Relaxed structures from a DFT study of the gas-phase protolysis ZnCl2 + N2H4 → Zn(NH2NH)Cl + HCl

They can include metastable forms and fragments. Learned potentials proposed many of the starting structures.

A free molecule (1 Cl, 3 H, 2 N and 1 Zn atoms, singlet), relaxed in ωB97X-D3(BJ):
7
pbc="F F F"
Zn 0.17 0.995 -1.207
Cl 0.8 2.622 -2.363
N -0.4 -0.377 -0.184
H -0.85 -1.234 -0.466
N 0.134 -0.382 1.135
H -0.616 -0.455 1.815
H 0.762 -1.168 1.27

The reactants' complex (2 Cl, 4 H, 2 N and 1 Zn atoms, singlet), relaxed in ωB97X-D3(BJ):
9
pbc="F F F"
Zn 0.942 1.141 -0.644
Cl 0.26 3.155 -0.866
Cl 2.496 -0.324 -0.897
N -0.609 -1.293 -0.02
H -0.973 -1.878 0.724
H 0.346 -1.573 -0.23
N -0.573 0.075 0.387
H -0.425 0.187 1.389
H -1.463 0.509 0.158
